Relaxed surfaces of LiAgF4 (Cmc21)

Miller indices refer to the conventional cell with roughly a = 5.3 Å, b = 10.0 Å, c = 5.5 Å. A slab's termination, or an adsorbate's site, needn't be the most stable one. Unless it was free, the lattice is the bulk crystal's, which may come from another functional.

A (110) slab (6 Ag, 24 F and 6 Li atoms), relaxed in r2SCAN+rVV10 with the first 14 atoms held:
36
Lattice="5.5208 0 0 0 5.6262 0 0 0 28.3206" pbc="T T F"
F 1.152 2.688 11.813
F 3.912 2.939 11.854
Li 1.059 0.672 12.189
F 2.423 4.946 12.919
F 5.183 5.11 13.006
Ag 1.783 3.213 13.535
F 1.152 1.493 14.068
F 3.912 1.668 14.252
Ag 4.544 5.575 14.786
F 2.423 3.677 15.315
F 5.183 3.841 15.402
Li 3.819 2.489 16.131
F 1.152 0.223 16.467
F 3.912 0.474 16.508
F 1.496 4.771 7.204
Li 1.275 2.968 7.91
F 2.543 1.611 8.137
F 5.348 1.924 8.429
Ag 1.928 5.573 8.891
F 1.323 3.905 9.594
F 4.046 4.149 9.562
Ag 4.606 2.409 10.146
F 2.449 0.582 10.652
F 5.19 0.669 10.787
Li 3.835 4.958 11.502
Li 1.074 3.83 16.819
F 2.429 2.492 17.534
F 5.209 2.58 17.669
Ag 1.846 0.753 18.174
F 4.084 4.883 18.726
F 1.285 4.639 18.759
Ag 4.689 3.215 19.43
F 2.587 1.238 19.891
F 5.304 1.55 20.184
Li 4.035 0.193 20.411
F 4.257 4.016 21.116

A (010) slab (6 Ag, 24 F and 6 Li atoms), relaxed in r2SCAN+rVV10:
36
Lattice="5.2665 0 0 0 5.5208 0 0 0 29.13" pbc="T T F"
F 1.303 5.036 7.181
F 3.963 5.036 7.181
Li 0 0.402 8.118
Ag 2.633 4.517 8.439
F 1.27 1.228 9.377
F 3.997 1.228 9.377
F 1.339 3.996 9.751
F 3.928 3.996 9.751
Ag 0 1.86 10.668
Li 2.633 3.88 11.317
F 1.349 2.452 11.939
F 3.917 2.452 11.939
F 1.356 5.227 12.181
F 3.91 5.227 12.181
Li 2.633 1.104 12.821
Ag 0 4.608 13.428
F 1.357 1.233 14.426
F 3.909 1.233 14.426
F 1.276 3.994 14.704
F 3.99 3.994 14.704
Ag 2.633 1.848 15.702
Li 0 3.865 16.309
F 1.277 2.467 16.949
F 3.99 2.467 16.949
F 1.284 5.213 17.191
F 3.983 5.213 17.191
Li 0 1.119 17.813
Ag 2.633 4.621 18.462
F 1.295 1.235 19.379
F 3.972 1.235 19.379
F 1.363 3.988 19.753
F 3.903 3.988 19.753
Ag 0 1.757 20.691
Li 2.633 3.162 21.012
F 1.33 2.276 21.949
F 3.936 2.276 21.949

A (110) slab (10 Ag, 40 F and 10 Li atoms), relaxed in r2SCAN+rVV10 with the first 24 atoms held:
60
Lattice="5.5208 0 0 0 5.6262 0 0 0 37.6287" pbc="T T F"
F 3.912 1.668 14.252
Ag 4.544 5.575 14.786
F 2.423 3.677 15.315
F 5.183 3.841 15.402
Li 3.819 2.489 16.131
F 1.152 0.223 16.467
F 3.912 0.474 16.508
Li 1.059 3.834 16.843
F 2.423 2.481 17.573
F 5.183 2.645 17.66
Ag 1.783 0.748 18.189
F 1.152 4.654 18.722
F 3.912 4.83 18.907
Ag 4.544 3.11 19.44
F 2.423 1.212 19.969
F 5.183 1.377 20.056
Li 3.819 0.024 20.785
F 1.152 3.384 21.121
F 3.912 3.635 21.162
Li 1.059 1.369 21.497
F 2.423 0.016 22.227
F 5.183 0.18 22.314
Ag 1.783 3.909 22.843
F 1.152 2.189 23.376
F 1.71 4.582 7.125
Li 1.442 2.799 7.827
F 2.697 1.438 8.076
F 0.014 1.71 8.345
Ag 2.042 5.407 8.821
F 4.217 4.03 9.098
F 1.451 3.733 9.53
Ag 4.652 2.366 9.932
F 2.408 0.465 10.602
F 5.104 0.664 10.782
F 3.818 3.074 11.509
Li 3.802 4.998 11.535
F 1.08 2.613 11.867
Li 1.023 0.633 12.139
F 2.38 4.911 12.906
F 5.158 5.083 13.009
Ag 1.761 3.178 13.552
F 1.159 1.461 14.117
F 3.92 2.397 23.512
Ag 4.521 0.68 24.077
F 2.398 4.401 24.619
F 5.141 4.572 24.723
Li 3.783 3.225 25.49
F 3.84 1.245 25.762
F 1.058 0.784 26.12
Li 1.042 4.486 26.094
F 2.344 3.193 26.847
F 5.168 3.393 27.026
Ag 1.892 1.492 27.697
F 4.212 0.125 28.098
F 1.457 5.454 28.531
Ag 4.802 4.077 28.808
F 2.774 2.148 29.284
F 5.458 2.42 29.553
Li 4.202 1.059 29.802
F 4.47 4.902 30.503
